Relaxed point defects in Ag2CdGeS4 (Pna21)

Each is one defect in a periodic cell, named by the atoms that it adds and removes. Nearby atoms may have rearranged, and its site needn't be the most stable one. Unless it was free, the lattice is the bulk crystal's, which may come from another functional.

Ag in place of one S atom (Ag17Cd8Ge8S31, charge -2, atomic moments summing to 0.6 μB), loosely relaxed in r2SCAN:
64
Lattice="0 8.0412 -6.6392 0 8.0412 6.6392 13.8203 0 0" pbc="T T T"
S 2.203 7.936 -6.032
S 9.164 7.935 -6.022
Cd 2.144 11.587 -3.599
Ag 2.244 8.106 -3.522
Cd 8.992 8.092 -3.468
Ag 6.036 5.97 -3.373
Cd 2.135 4.002 -3.276
Ag 12.689 6.103 -3.33
Ge 5.668 9.899 -3.257
Ge 12.529 10.136 -3.339
S 4.684 3.775 -2.773
S 11.451 8.295 -2.706
S 11.493 3.947 -2.555
S 4.644 8.027 -2.579
S 4.558 11.692 -2.555
S 11.567 12.026 -2.63
S 7.765 10.109 -2.53
S 0.729 9.88 -2.421
S 8.301 6.032 -2.288
S 1.185 6.12 -2.319
Ag 5.421 3.588 -0.453
Ag 11.761 8.231 -0.223
Ag 11.627 0.112 -0.053
Ag 7.996 2.152 -0.088
Ag 4.694 11.856 -0.072
Cd 11.642 12.19 -0.078
Ge 1.253 14.056 -0.057
Ge 8.131 14.124 -0.098
Cd 4.639 15.882 -0.097
Cd 11.482 4.184 0.022
Ge 1.166 5.958 -0.018
Cd 4.467 7.8 0.007
Ag 8.077 10.001 0.027
Ge 7.886 6.298 0.067
Ag 1.05 10.237 0.063
Ag 1.28 2.481 0.413
S 9.177 12.271 0.598
S 9.078 4.273 0.683
Ag 3.045 4.523 0.734
S 12.85 6.18 0.72
S 2.019 8.003 0.68
S 9.441 8.012 0.704
S 6.043 13.917 0.692
S 12.977 14.182 0.732
S 2.322 12.282 0.812
S 5.197 5.621 0.959
S 5.703 9.816 1.004
S 5.759 1.714 1.148
S 12.654 2.131 1.072
S 12.596 10.202 1.189
Ag 9.088 12.047 3.103
Ag 9.119 4.03 3.153
Ag 1.973 8.011 3.186
Cd 9.212 8.125 3.174
Ge 5.656 9.891 3.227
Ag 12.965 6.199 3.253
Ag 5.774 5.871 3.388
Ge 12.612 10.183 3.421
S 4.542 8.127 4.006
S 7.752 10.058 4.015
S 11.625 8.273 4.071
S 8.117 6.091 4.31
S 0.86 10.058 4.306
S 1.399 5.815 4.366

Ag in place of one Cd atom (Ag17Cd7Ge8S32, charge -1), relaxed in r2SCAN:
64
Lattice="0 8.0412 -6.6392 0 8.0412 6.6392 13.8203 0 0" pbc="T T T"
S 2.268 7.852 -5.939
S 9.176 7.935 -5.947
Ag 2.192 8.099 -3.438
Cd 9.098 8.125 -3.394
Ag 5.839 5.962 -3.342
Ag 12.771 6.098 -3.312
Ge 5.661 10.019 -3.326
Ge 12.606 10.097 -3.32
S 4.636 3.802 -2.637
S 11.55 3.913 -2.602
S 4.646 8.141 -2.626
S 11.529 8.238 -2.636
S 7.772 10.107 -2.566
S 4.612 11.838 -2.643
S 11.538 11.949 -2.625
S 0.84 10.018 -2.548
S 1.27 6.025 -2.264
S 8.158 6.055 -2.25
Ag 4.678 12.023 -0.158
Ag 4.675 4.006 -0.122
Cd 4.693 7.946 -0.076
Ag 11.621 8.046 -0.135
Cd 11.652 12.168 -0.087
Cd 4.703 15.999 -0.063
Ag 1.068 1.983 0.014
Ag 7.969 2.082 -0.008
Cd 11.658 4.116 -0.044
Ge 1.263 5.956 -0.032
Ge 8.146 6.09 -0.021
Ag 1.041 9.998 -0.028
Ag 7.969 10.119 -0.016
Ge 1.239 14.034 -0.039
Ge 8.143 14.128 -0.026
S 2.278 4.136 0.68
S 9.191 4.234 0.683
S 2.26 7.843 0.693
S 9.184 7.937 0.699
S 2.262 12.18 0.718
S 9.192 12.274 0.679
S 6.05 13.995 0.744
S 6.058 5.965 0.755
S 12.983 6.107 0.761
S 12.966 14.147 0.776
S 5.665 1.975 1.074
S 12.553 2.031 1.081
S 5.657 10.011 1.068
S 12.546 10.091 1.077
Ag 2.191 3.916 3.187
Ag 9.118 4.027 3.194
Ag 2.184 7.979 3.211
Ag 9.134 12.074 3.186
Ag 5.821 5.919 3.319
Ag 12.815 6.073 3.329
Cd 9.106 8.131 3.253
Ge 5.666 9.985 3.296
Ge 12.584 10.109 3.304
Cd 2.175 11.985 3.252
S 4.641 8.135 4.017
S 11.554 8.238 3.997
S 0.85 9.983 4.082
S 7.764 10.119 4.072
S 1.28 5.954 4.409
S 8.158 6.065 4.385
Ag 11.612 8.05 6.505

Cd in place of one S atom (Ag16Cd9Ge8S31, charge +2), relaxed in r2SCAN:
64
Lattice="0 8.0412 -6.6392 0 8.0412 6.6392 13.8203 0 0" pbc="T T T"
S 2.299 7.823 -6.022
S 9.177 7.983 -5.957
Ag 2.726 7.433 -3.663
Ag 12.549 6.056 -3.414
Cd 8.924 8.068 -3.429
Ge 5.709 10.078 -3.364
Ag 5.789 6.07 -3.32
Ge 12.627 9.995 -3.283
S 4.606 3.878 -2.685
S 11.382 8.192 -2.697
S 11.49 3.893 -2.577
S 7.779 10.146 -2.577
S 11.615 11.884 -2.617
S 4.693 8.257 -2.516
S 4.754 11.932 -2.528
S 1.102 6.063 -2.299
S 8.102 6.005 -2.224
Cd 0.764 8.803 -1.97
Ag 4.761 4.087 -0.219
Ag 11.575 8.061 -0.232
Cd 11.582 12.169 -0.099
Ge 1.219 14.023 -0.091
Ag 1.024 1.904 -0.006
Ag 7.924 2.099 0.025
Cd 11.599 4.064 -0.014
Ge 1.181 5.944 -0.036
Ge 8.158 6.088 -0.004
Cd 4.871 7.979 0.009
Ag 7.999 10.136 -0.026
Ag 4.778 12.164 -0.022
Ge 8.171 14.169 -0.031
S 2.288 7.838 0.536
S 2.285 4.128 0.618
Ag 1.087 10.009 0.602
S 2.308 12.188 0.606
S 9.17 4.226 0.715
S 12.937 6.126 0.729
S 9.175 7.952 0.694
S 9.168 12.298 0.697
S 12.974 14.134 0.707
S 6.074 5.957 0.826
S 6.081 14.119 0.779
S 5.575 2.048 1.066
S 12.611 2.026 1.118
S 5.675 10.092 1.063
S 12.477 10.073 1.072
Cd 2.658 4.549 3.047
Ag 2.112 8.153 3.074
Ag 9.197 4.046 3.221
Cd 9.069 8.157 3.241
Cd 2.194 11.986 3.171
Ag 9.091 12.057 3.184
Ag 12.621 6.079 3.268
Ge 5.661 10.042 3.282
Ge 12.509 10.109 3.321
Ag 5.89 6.09 3.372
S 4.554 8.206 3.947
S 11.522 8.248 4.038
S 0.812 10.069 4.079
S 7.721 10.127 4.111
S 1.153 6.051 4.308
S 8.212 6.061 4.386
Cd 4.774 8.01 6.472
Ag 11.605 8.084 6.55

Cd in place of one S atom (Ag16Cd9Ge8S31, charge -2), loosely relaxed in r2SCAN:
64
Lattice="0 8.0412 -6.6392 0 8.0412 6.6392 13.8203 0 0" pbc="T T T"
S 9.19 7.938 -5.945
S 2.229 7.909 -5.475
Ag 6.012 5.892 -3.425
Cd 9.026 8.187 -3.41
Ge 5.636 9.982 -3.392
Ge 12.563 10.08 -3.262
Ag 12.583 6.061 -3.18
Ag 2.3 8.083 -2.983
S 4.433 11.741 -2.778
S 4.843 3.824 -2.611
S 4.802 8.059 -2.622
S 11.458 8.276 -2.563
S 7.734 10.188 -2.594
S 11.568 11.972 -2.575
S 11.558 3.798 -2.524
S 0.803 10.03 -2.439
S 1.158 5.913 -2.349
S 8.263 6.097 -2.192
Ag 4.554 11.974 -0.273
Ge 1.285 5.896 -0.151
Ag 7.996 2.113 -0.116
Ag 4.925 3.977 -0.14
Cd 4.998 8.043 -0.078
Ag 11.613 8.088 -0.059
Ge 8.121 14.158 -0.06
Cd 11.666 4.099 0.001
Ge 8.221 6.103 0.042
Ag 7.891 10.085 -0.018
Cd 11.683 12.234 -0.014
Cd 4.503 15.911 0.008
Ag 1.079 1.799 0.091
Ge 1.193 14.187 0.124
Ag 1.164 10.106 0.165
S 2.402 7.792 0.331
S 2.356 4.042 0.446
S 9.189 12.279 0.565
S 13.035 6.118 0.683
S 6.043 13.949 0.693
S 9.237 4.241 0.754
S 6.139 5.975 0.836
S 9.207 7.972 0.759
S 2.262 12.271 0.862
S 5.713 1.862 1.013
S 12.884 14.193 0.961
S 12.552 2.012 1.137
S 5.636 10.125 1.075
S 12.585 10.115 1.114
Ag 2.145 8.616 2.577
Cd 1.819 3.999 2.94
Ag 9.208 12.248 3.029
Ag 13.262 5.674 3.193
Ag 9.13 4.137 3.271
Ge 12.624 10.04 3.345
Ag 5.687 5.934 3.404
Cd 9.261 8.201 3.355
Cd 2.444 11.954 3.37
Ge 5.802 9.73 3.464
S 11.769 8.05 3.943
S 8.092 10.273 4.03
S 3.95 7.549 4.215
S 0.892 9.976 4.158
S 8.072 6.162 4.348
Cd 1.813 6.32 4.269
Ag 11.637 8.021 6.445

Cd in place of one S atom (Ag16Cd9Ge8S31, charge -4), relaxed in r2SCAN:
64
Lattice="0 8.0412 -6.6392 0 8.0412 6.6392 13.8203 0 0" pbc="T T T"
S 9.225 7.92 -6.101
Ag 2.322 8.129 -3.813
Cd 9.013 8.046 -3.565
Ag 5.972 5.907 -3.361
Ge 12.576 10.075 -3.388
Ag 12.671 5.991 -3.317
Ge 5.738 9.984 -3.246
Cd 1.929 11.735 -3.063
S 11.443 8.26 -2.773
S 4.618 3.753 -2.724
S 11.632 11.992 -2.694
S 1.31 6.093 -2.606
S 4.69 8.089 -2.649
S 11.471 3.853 -2.523
S 7.856 10.054 -2.526
S 8.294 6.003 -2.378
S 0.698 9.691 -2.37
S 4.666 11.681 -2.325
Ge 1.225 5.552 -0.337
Ag 11.946 8.107 -0.31
Ag 4.512 3.605 -0.246
Cd 11.601 12.299 -0.154
Ge 8.074 14.169 -0.151
Ag 11.852 0.198 -0.097
Ag 8.136 2.127 -0.112
Cd 4.569 7.943 -0.094
Cd 4.552 0.146 -0.012
Ge 7.991 6.288 0.003
Ag 8.104 9.893 0.023
Cd 11.54 4.091 0.065
Ag 0.79 9.677 0.183
Ag 4.544 12.112 0.241
Ge 1.431 14.153 0.416
S 2.239 0.818 0.46
S 9.077 12.281 0.52
S 12.984 6.068 0.633
S 2.125 7.603 0.605
Ag 1.791 3.219 0.73
S 9.14 4.271 0.681
S 9.563 7.977 0.657
S 2.112 11.772 0.663
S 5.971 14.154 0.667
S 5.378 5.748 0.845
S 12.879 14.171 0.796
S 5.737 9.934 1.014
S 12.898 2.172 1.054
S 12.34 10.209 1.122
S 5.899 2.007 1.167
Cd 3.152 5.318 1.867
Ag 9.139 12.031 3.023
Cd 9.202 8.126 3.12
Cd 2.075 11.886 3.145
Ag 9.156 4.004 3.165
Ag 13.123 6.207 3.206
Ag 1.975 7.891 3.172
Ge 5.662 9.912 3.243
Ge 12.571 10.118 3.331
Ag 5.703 5.82 3.402
S 4.574 8.135 4
S 11.601 8.207 4.03
S 7.767 10.069 4.003
S 8.098 6.086 4.25
S 0.782 9.963 4.171
S 1.363 5.946 4.68

Cd in place of one S atom (Ag16Cd9Ge8S31, charge +1, atomic moments summing to 0.6 μB), relaxed in r2SCAN:
64
Lattice="0 8.0412 -6.6392 0 8.0412 6.6392 13.8203 0 0" pbc="T T T"
S 2.249 7.853 -6.011
S 9.18 7.955 -5.957
Ag 2.602 7.576 -3.599
Ag 12.631 6.089 -3.361
Cd 9.024 8.09 -3.423
Ag 5.841 5.962 -3.333
Ge 5.718 10.04 -3.339
Ge 12.551 10.064 -3.319
S 11.444 8.203 -2.657
S 4.605 3.839 -2.633
S 11.512 3.901 -2.637
S 7.791 10.121 -2.56
S 4.78 11.94 -2.596
S 11.482 11.944 -2.649
S 4.735 8.183 -2.545
Cd 1.248 9.758 -2.355
S 1.153 6.058 -2.272
S 8.137 6.035 -2.245
Ag 11.542 8.09 -0.175
Ag 4.685 4.035 -0.143
Cd 11.623 4.115 -0.08
Ag 4.746 12.097 -0.106
Cd 11.571 12.16 -0.127
Ag 0.942 1.953 0.026
Ag 7.939 2.076 0.021
Ge 1.195 5.982 -0.028
Ge 8.146 6.088 -0.024
Cd 4.805 7.965 -0.006
Ag 7.961 10.129 -0.01
Ge 1.202 14.013 -0.048
Ge 8.151 14.149 -0.018
Ag 1.188 9.982 0.505
S 2.237 4.12 0.66
S 9.176 4.228 0.666
S 12.936 6.141 0.73
S 2.32 7.797 0.675
S 9.148 7.949 0.703
S 2.316 12.214 0.703
S 9.157 12.28 0.7
S 12.949 14.12 0.738
S 6.06 5.944 0.776
S 6.057 14.058 0.77
S 12.556 10.095 1.027
S 5.609 2.007 1.082
S 12.469 2.028 1.065
S 5.646 10.063 1.084
Ag 9.071 4.051 3.148
Cd 2.437 4.116 3.19
Ag 2.15 8.057 3.204
Cd 9.069 8.157 3.247
Ag 9.086 12.053 3.193
Ag 5.928 6.079 3.306
Ag 12.661 6.052 3.275
Ge 5.649 10.017 3.307
Ge 12.541 10.108 3.274
Cd 2.165 12 3.273
S 4.592 8.166 3.997
S 11.53 8.246 3.971
S 0.815 10.016 4.081
S 7.724 10.125 4.108
S 1.183 5.969 4.355
S 8.202 6.072 4.399
Cd 4.737 7.98 6.532
Ag 11.609 8.033 6.473

Cd in place of one Ag atom (Ag15Cd9Ge8S32, charge +1), loosely relaxed in r2SCAN:
64
Lattice="0 8.0412 -6.6392 0 8.0412 6.6392 13.8203 0 0" pbc="T T T"
S 2.278 7.846 -5.971
S 9.176 7.946 -5.94
Ag 2.214 8.046 -3.453
Cd 9.089 8.13 -3.391
Cd 2.213 11.909 -3.415
Ag 5.871 5.969 -3.317
Ag 12.749 6.103 -3.335
Ge 5.673 9.986 -3.337
Ge 12.57 10.107 -3.342
S 4.635 3.818 -2.626
S 11.565 3.909 -2.621
S 4.632 8.135 -2.623
S 11.54 8.247 -2.643
S 0.842 9.98 -2.554
S 7.757 10.118 -2.556
S 4.633 11.846 -2.631
S 11.536 11.948 -2.614
S 1.245 6.026 -2.232
S 8.18 6.053 -2.246
Ag 4.721 4.015 -0.124
Cd 11.61 4.107 -0.062
Cd 4.764 7.952 -0.087
Ag 11.585 8.052 -0.144
Ag 4.702 12.068 -0.138
Cd 11.62 12.151 -0.068
Ag 1.063 1.956 0.023
Ag 7.962 2.078 0
Ge 1.218 5.957 -0.01
Ge 8.155 6.09 -0.021
Ag 1.045 10.018 -0.014
Ag 7.966 10.123 -0.007
Ge 1.235 14.032 -0.005
Ge 8.158 14.132 -0.016
Cd 4.743 15.974 -0.03
S 2.286 4.13 0.687
S 9.175 4.226 0.691
S 2.274 7.843 0.714
S 9.174 7.945 0.7
S 2.274 12.182 0.686
S 9.184 12.269 0.694
S 12.966 14.149 0.747
S 6.061 5.967 0.766
S 12.958 6.109 0.76
S 6.068 13.992 0.772
S 5.643 1.98 1.074
S 12.57 2.049 1.07
S 5.635 10.032 1.064
S 12.564 10.071 1.064
Ag 9.113 4.032 3.193
Cd 9.09 8.119 3.245
Cd 2.212 12.042 3.237
Ag 9.125 12.06 3.199
Ag 5.869 5.929 3.309
Ag 12.704 6.074 3.296
Cd 2.199 8.018 3.256
Ge 5.673 10.019 3.282
Ge 12.553 10.096 3.282
S 4.64 8.135 4.02
S 11.55 8.24 4.011
S 0.867 10.015 4.075
S 7.747 10.106 4.083
S 1.23 5.961 4.369
S 8.164 6.059 4.397
Ag 11.594 8.067 6.521

Cd in place of one Ge atom (Ag16Cd9Ge7S32, charge -2), loosely relaxed in r2SCAN:
64
Lattice="0 8.0412 -6.6392 0 8.0412 6.6392 13.8203 0 0" pbc="T T T"
S 9.133 7.936 -5.931
S 2.353 8.086 -5.844
Ag 5.84 5.937 -3.382
Ag 2.245 8.057 -3.383
Cd 9.115 8.126 -3.392
Ag 12.749 6.053 -3.277
Ge 5.699 10.004 -3.332
Ge 12.568 10.119 -3.32
S 4.684 3.796 -2.589
S 11.514 3.866 -2.573
S 4.708 8.14 -2.599
S 11.529 8.262 -2.606
S 7.799 10.126 -2.56
S 4.621 11.821 -2.628
S 11.531 11.964 -2.6
S 0.824 10 -2.541
S 1.277 5.969 -2.292
S 8.149 6.067 -2.245
Ag 4.728 3.992 -0.088
Cd 11.672 4.118 -0.052
Ge 1.276 5.969 -0.07
Cd 4.722 7.973 -0.054
Ag 11.631 8.042 -0.12
Ag 4.7 12.019 -0.113
Ag 1.01 1.961 -0.001
Ag 8.042 2.099 -0.039
Ge 8.149 6.093 -0.016
Ag 0.987 9.998 0.005
Ag 7.999 10.081 -0.034
Cd 11.603 12.223 -0.032
Cd 1.245 13.997 0.011
Ge 8.105 14.133 -0.014
S 2.288 4.111 0.62
S 2.274 7.853 0.596
S 9.207 4.254 0.694
S 13 6.102 0.723
S 9.2 7.923 0.711
S 9.113 12.259 0.676
S 6.006 14.031 0.714
S 6.067 5.976 0.777
S 2.385 11.895 0.789
S 12.71 14.183 0.881
S 5.772 2.008 1.089
S 12.513 2.043 1.092
S 5.732 9.993 1.093
S 12.488 10.091 1.077
Ag 2.236 8.067 3.102
Cd 2.149 3.945 3.176
Ag 9.134 4.051 3.198
Cd 2.215 11.901 3.23
Ag 9.132 12.103 3.168
Ag 5.794 5.949 3.342
Ag 12.806 6.061 3.315
Cd 9.116 8.122 3.263
Ge 5.698 9.984 3.315
Ge 12.57 10.088 3.299
S 4.648 8.16 4.027
S 11.545 8.21 3.986
S 1.324 6.02 4.142
S 0.817 9.955 4.101
S 7.803 10.123 4.071
S 8.136 6.069 4.391
Ag 11.581 8.069 6.473
Cd 4.651 8.038 6.612

Cd in place of one Ge atom (Ag16Cd9Ge7S32, charge -1, atomic moments summing to 0.8 μB), loosely relaxed in r2SCAN:
64
Lattice="0 8.0412 -6.6392 0 8.0412 6.6392 13.8203 0 0" pbc="T T T"
S 9.117 7.941 -5.931
S 2.343 8.088 -5.84
Ag 5.855 5.929 -3.383
Ag 2.251 8.035 -3.385
Cd 9.118 8.123 -3.392
Ag 12.742 6.037 -3.29
Ge 5.698 10.007 -3.343
Ge 12.575 10.117 -3.326
S 4.676 3.801 -2.592
S 11.52 3.871 -2.58
S 4.704 8.134 -2.622
S 11.543 8.264 -2.605
S 0.848 10.007 -2.57
S 7.794 10.123 -2.561
S 4.634 11.831 -2.624
S 11.55 11.968 -2.591
S 1.264 5.976 -2.281
S 8.156 6.065 -2.247
Ag 4.731 4.009 -0.09
Cd 11.655 4.114 -0.053
Ge 1.268 5.973 -0.057
Cd 4.728 7.969 -0.071
Ag 11.634 8.061 -0.112
Ag 4.7 12.017 -0.11
Ag 1.027 1.979 -0.006
Ag 8.033 2.111 -0.043
Ge 8.152 6.094 -0.019
Ag 0.986 9.991 -0.034
Ag 7.998 10.083 -0.032
Cd 11.585 12.215 -0.018
Cd 1.244 13.979 0.037
Ge 8.102 14.131 -0.019
S 2.292 4.12 0.631
S 2.277 7.856 0.604
S 9.201 4.251 0.703
S 12.991 6.104 0.726
S 9.204 7.926 0.706
S 9.109 12.258 0.689
S 6.001 14.03 0.715
S 6.069 5.981 0.776
S 2.381 11.876 0.789
S 12.708 14.19 0.875
S 5.757 2.013 1.078
S 12.527 2.041 1.087
S 5.725 9.992 1.084
S 12.52 10.096 1.083
Ag 2.24 8.043 3.107
Cd 2.182 3.968 3.187
Ag 9.144 4.043 3.21
Cd 2.214 11.899 3.243
Ag 9.125 12.088 3.183
Ag 5.809 5.952 3.338
Ag 12.784 6.056 3.299
Cd 9.109 8.12 3.256
Ge 5.685 9.988 3.306
Ge 12.578 10.087 3.307
S 4.644 8.152 4.025
S 11.544 8.218 3.996
S 0.829 9.945 4.106
S 7.787 10.116 4.071
S 1.284 6.032 4.167
S 8.143 6.065 4.388
Ag 11.556 8.078 6.49
Cd 4.664 8.04 6.603

Ge in place of one S atom (Ag16Cd8Ge9S31, charge -2), relaxed in r2SCAN:
64
Lattice="0 8.0412 -6.6392 0 8.0412 6.6392 13.8203 0 0" pbc="T T T"
S 9.182 7.935 -5.98
S 2.218 7.87 -5.926
Cd 9.096 8.132 -3.436
Ag 2.18 8.152 -3.426
Ag 5.862 5.981 -3.344
Ag 12.751 6.064 -3.281
Ge 5.681 10.003 -3.301
Ge 12.582 10.119 -3.325
Cd 2.161 3.981 -3.234
S 4.689 3.795 -2.685
S 11.519 8.252 -2.664
S 11.526 3.892 -2.582
S 4.646 8.137 -2.62
S 7.796 10.108 -2.555
S 11.533 11.982 -2.632
S 0.796 10.038 -2.467
S 4.65 11.803 -2.502
S 1.236 6.101 -2.277
S 8.181 6.081 -2.25
Ag 4.776 4.101 -0.176
Ag 11.675 8.089 -0.189
Cd 4.607 7.875 -0.055
Cd 11.613 12.226 -0.101
Ag 0.961 1.947 -0.047
Ag 8.001 2.134 -0.017
Cd 11.712 4.191 -0.022
Ge 1.337 5.809 0.005
Ge 8.185 6.142 -0.009
Ag 8.018 10.104 -0.013
Ag 4.665 11.995 0.002
Ge 8.11 14.146 -0.042
Ag 1.023 9.987 0.071
Ge 1.255 14 0.052
Ge 2.459 3.822 0.596
S 9.225 4.264 0.668
S 12.979 6.187 0.731
S 2.207 7.862 0.671
S 9.26 7.969 0.709
S 9.159 12.3 0.681
S 6.019 14.038 0.732
S 6.1 5.974 0.758
S 2.238 12.131 0.807
S 12.954 14.153 0.803
S 5.706 9.925 1.042
S 5.728 1.985 1.108
S 12.469 2.042 1.088
S 12.479 10.149 1.053
Cd 2.168 3.986 3.089
Ag 9.113 4.035 3.166
Ag 2.203 7.949 3.172
Ag 9.123 12.083 3.188
Ag 5.772 5.882 3.298
Ag 12.861 6.077 3.253
Cd 9.114 8.121 3.254
Ge 5.681 9.967 3.268
Ge 12.564 10.109 3.275
S 4.648 8.132 4.033
S 11.556 8.224 3.978
S 0.821 9.942 4.031
S 7.776 10.107 4.068
S 8.126 6.061 4.368
S 1.276 5.96 4.475
Ag 11.647 8.046 6.468
Cd 4.648 8.033 6.604

Ge in place of one S atom (Ag16Cd8Ge9S31, charge -1, atomic moments summing to 0.6 μB), relaxed in r2SCAN:
64
Lattice="0 8.0412 -6.6392 0 8.0412 6.6392 13.8203 0 0" pbc="T T T"
S 9.195 7.944 -5.965
S 2.269 7.82 -5.902
Ag 5.864 6.002 -3.353
Ag 2.188 8.149 -3.41
Cd 9.084 8.132 -3.419
Cd 2.154 4.012 -3.279
Ag 12.743 6.078 -3.297
Ge 5.675 10.017 -3.29
Ge 12.596 10.122 -3.314
S 4.673 3.816 -2.716
S 11.519 8.26 -2.671
S 11.531 3.904 -2.586
S 4.644 8.147 -2.616
S 7.788 10.121 -2.557
S 11.54 11.978 -2.631
S 4.638 11.827 -2.519
S 0.807 10.022 -2.445
S 1.224 6.104 -2.272
S 8.165 6.072 -2.243
Ag 4.826 3.996 -0.222
Ag 11.627 8.067 -0.185
Ag 0.993 1.818 -0.114
Cd 4.645 7.933 -0.062
Cd 11.625 12.206 -0.094
Ag 7.979 2.099 -0.014
Cd 11.667 4.186 -0.03
Ge 1.312 5.877 -0.001
Ge 8.146 6.106 -0.011
Ag 8.019 10.12 -0.018
Ag 4.668 12.02 -0.015
Ge 1.241 13.999 0.03
Ge 8.137 14.149 -0.038
Ag 1.015 9.994 0.093
Ge 2.413 3.82 0.609
S 9.19 4.244 0.678
S 12.976 6.17 0.736
S 2.239 7.863 0.677
S 9.197 7.942 0.705
S 9.177 12.299 0.684
S 6.046 14.035 0.737
S 6.051 5.966 0.763
S 2.242 12.151 0.783
S 12.954 14.16 0.789
S 5.706 9.967 1.049
S 5.702 1.975 1.114
S 12.583 2.085 1.085
S 12.471 10.114 1.063
Cd 2.161 3.942 3.131
Ag 9.119 4.044 3.18
Ag 2.205 7.948 3.176
Ag 9.123 12.083 3.189
Ag 5.791 5.906 3.328
Ag 12.844 6.078 3.266
Cd 9.118 8.131 3.256
Ge 5.682 9.974 3.271
Ge 12.554 10.11 3.285
S 4.64 8.144 4.026
S 11.56 8.229 4.002
S 0.84 9.964 3.998
S 7.77 10.116 4.073
S 8.142 6.07 4.374
S 1.277 5.962 4.457
Ag 11.654 8.097 6.506
Cd 4.688 8 6.583

Ge in place of one Ag atom (Ag15Cd8Ge9S32, charge +3), loosely relaxed in r2SCAN:
64
Lattice="0 8.0412 -6.6392 0 8.0412 6.6392 13.8203 0 0" pbc="T T T"
S 2.28 7.894 -5.903
S 9.153 7.947 -5.944
Ag 12.77 6.124 -3.395
Ag 2.175 8.115 -3.364
Cd 9.072 8.109 -3.394
Ge 12.576 10.123 -3.355
Ag 5.901 6.023 -3.298
Ge 5.675 9.981 -3.328
S 11.552 8.252 -2.69
S 4.642 3.856 -2.611
S 11.681 3.867 -2.641
S 4.609 8.136 -2.592
S 7.754 10.107 -2.553
S 4.629 11.85 -2.644
S 11.551 11.975 -2.636
S 0.84 10.069 -2.503
S 8.21 6.003 -2.247
S 1.234 6.051 -2.173
Ag 11.535 8.068 -0.209
Ag 4.676 12.113 -0.176
Ag 1.081 1.926 -0.075
Ag 4.769 4.021 -0.107
Cd 11.561 4.074 -0.06
Cd 4.853 7.97 -0.08
Cd 11.598 12.126 -0.085
Ag 7.946 2.074 0.01
Ge 1.133 5.884 0.043
Ge 8.161 6.07 -0.02
Ag 1.099 9.974 0.039
Ag 7.976 10.13 -0.012
Ge 1.24 14.118 0.035
Ge 8.159 14.119 -0.003
Cd 4.735 15.934 0.058
S 2.295 4.098 0.632
S 2.257 12.231 0.632
S 9.153 4.202 0.711
S 9.161 7.939 0.69
S 9.189 12.262 0.73
S 12.952 14.169 0.67
S 6.065 5.973 0.8
S 12.889 6.116 0.751
S 6.07 13.967 0.793
S 2.258 7.831 0.987
S 12.581 10.033 1.022
S 5.613 10.089 1.028
S 5.622 1.967 1.079
S 12.635 2.066 1.052
Cd 2.259 3.832 3.146
Ag 9.111 4.038 3.223
Cd 9.078 8.058 3.225
Ge 12.508 10.003 3.218
Ge 5.646 10.09 3.226
Cd 2.263 12.119 3.207
Ag 12.75 6.054 3.289
Ge 2.249 8.005 3.296
Ag 9.175 11.99 3.257
Ag 5.813 5.978 3.355
S 1.021 9.839 3.945
S 4.445 8.144 3.972
S 11.55 8.188 4.031
S 7.682 10.025 4.094
S 1.343 6.152 4.244
S 8.095 6.044 4.403
Ag 11.551 8.116 6.561

Ge in place of one Ag atom (Ag15Cd8Ge9S32, charge +1), loosely relaxed in r2SCAN:
64
Lattice="0 8.0412 -6.6392 0 8.0412 6.6392 13.8203 0 0" pbc="T T T"
S 2.358 7.663 -5.875
S 9.211 7.932 -5.95
Ag 2.238 8.016 -3.397
Cd 9.079 8.13 -3.403
Ge 12.601 10.114 -3.353
Ag 5.866 5.964 -3.314
Ag 12.753 6.099 -3.341
Ge 5.675 9.988 -3.328
Cd 2.238 12.005 -3.33
S 11.503 3.935 -2.663
S 11.556 8.264 -2.681
S 11.56 11.952 -2.661
S 4.635 3.813 -2.623
S 4.653 8.135 -2.605
S 0.879 9.986 -2.62
S 7.767 10.118 -2.559
S 4.666 11.861 -2.615
S 1.229 5.994 -2.231
S 8.183 6.059 -2.248
Ag 11.58 8.064 -0.162
Ag 4.712 4.004 -0.131
Cd 11.584 4.181 -0.131
Cd 4.724 7.954 -0.057
Ag 1.01 9.95 -0.07
Ag 4.71 12.059 -0.109
Cd 11.622 12.154 -0.088
Cd 4.798 15.971 -0.082
Ag 7.956 2.05 0.016
Ge 1.211 6.041 -0.008
Ge 8.143 6.09 -0.023
Ag 7.954 10.111 -0.008
Ge 1.247 13.917 -0.006
Ge 8.174 14.12 -0.027
Ge 1.125 1.938 0.05
S 2.292 4.219 0.746
S 9.174 4.219 0.679
S 2.261 7.873 0.715
S 9.175 7.939 0.69
S 2.261 12.062 0.699
S 9.194 12.253 0.668
S 6.056 5.963 0.765
S 12.943 6.121 0.763
S 6.093 13.991 0.776
S 12.98 14.129 0.754
S 12.623 2.072 0.997
S 5.626 1.979 1.082
S 5.647 10.02 1.086
S 12.555 10.08 1.061
Ag 9.114 4.023 3.18
Ag 2.189 8.06 3.234
Cd 9.056 8.126 3.234
Ag 9.056 12.055 3.162
Ag 5.864 5.981 3.315
Ag 12.755 6.102 3.315
Ge 5.663 9.986 3.308
Ge 12.508 10.116 3.282
Cd 2.213 11.994 3.254
S 4.616 8.141 4.027
S 11.517 8.248 3.988
S 0.793 10.018 4.132
S 7.745 10.11 4.101
S 1.242 6.003 4.412
S 8.178 6.05 4.387
Ag 11.637 8.037 6.477
